Relaxed structures: Pt(111) on HfO2(210) (polar orthorhombic hafnia structure)

The metal film is strained to fit the substrate, and the learned potential PET-MAD placed it. DFT then relaxed the substrate's upper half and the film's two nearest planes, with the rest of the film rigid.

The substrate's slab alone (16 Hf and 32 O atoms), relaxed in r2SCAN+rVV10:
48
Lattice="0 5.0449 0 -11.3171 0 0 0 0 28.4343" pbc="T T F"
O -1.118 0.884 5.507
O -6.917 1.157 5.5
Hf -5.376 0.134 6.146
O -3.789 1.349 6.277
Hf -11.105 2.067 6.303
O -9.489 0.938 6.467
O -3.675 3.916 6.505
O -9.479 3.449 6.583
Hf -7.842 2.287 6.874
O -6.132 3.438 6.861
Hf -2.191 0.112 7.008
O -0.951 3.43 7.223
Hf -4.301 2.605 7.928
O -5.636 0.897 7.959
O -0.269 0.979 8.012
Hf -9.731 4.888 8.193
O -8.145 1.214 8.583
O -2.804 1.268 8.686
O -8.065 3.75 8.79
O -2.764 3.77 8.994
Hf -1.077 2.526 9.221
O -10.512 3.243 9.258
Hf -6.578 0.004 9.523
O -5.469 3.215 9.529
O -9.978 0.719 10.227
Hf -8.824 2.461 10.269
Hf -2.938 0.076 10.544
O -4.855 0.732 10.54
O -1.276 1.29 10.828
O -7.314 1.208 11.026
O -1.254 3.833 11.115
O -7.239 3.716 11.227
Hf -5.631 2.382 11.605
O -9.746 3.425 11.828
O -3.779 3.546 11.771
Hf -11.071 0.096 11.896
O -3.114 0.966 12.557
Hf -1.872 2.673 12.795
O -9.25 0.923 12.906
Hf -7.524 4.81 12.918
O -5.9 0.946 13.217
O -0.392 1.417 13.306
O -5.874 3.48 13.33
O -0.257 3.894 13.53
Hf -4.266 4.628 13.467
Hf -9.996 2.667 13.642
O -2.933 3.461 14.286
O -8.461 3.691 14.293

The strained film alone (32 Pt atoms), relaxed in r2SCAN+rVV10:
32
Lattice="0 5.0449 0 -11.3171 0 0 0 0 28.4343" pbc="T T F"
Pt -8.959 1.1 16.646
Pt -6.129 1.1 16.646
Pt -3.3 1.1 16.646
Pt -0.471 1.1 16.646
Pt -10.373 3.622 16.646
Pt -7.544 3.622 16.646
Pt -4.715 3.622 16.646
Pt -1.886 3.622 16.646
Pt -10.373 0.2 18.825
Pt -7.543 0.2 18.825
Pt -4.714 0.2 18.825
Pt -1.885 0.2 18.825
Pt -8.958 2.722 18.825
Pt -6.129 2.722 18.825
Pt -3.299 2.722 18.825
Pt -0.47 2.722 18.825
Pt -10.372 1.832 20.954
Pt -7.542 1.832 20.954
Pt -4.713 1.832 20.954
Pt -1.884 1.832 20.954
Pt -8.957 4.355 20.954
Pt -6.128 4.355 20.954
Pt -3.298 4.355 20.954
Pt -0.469 4.355 20.954
Pt -8.957 0.991 23.221
Pt -6.128 0.991 23.221
Pt -3.298 0.991 23.221
Pt -0.469 0.991 23.221
Pt -10.372 3.514 23.221
Pt -7.542 3.514 23.221
Pt -4.713 3.514 23.221
Pt -1.884 3.514 23.221
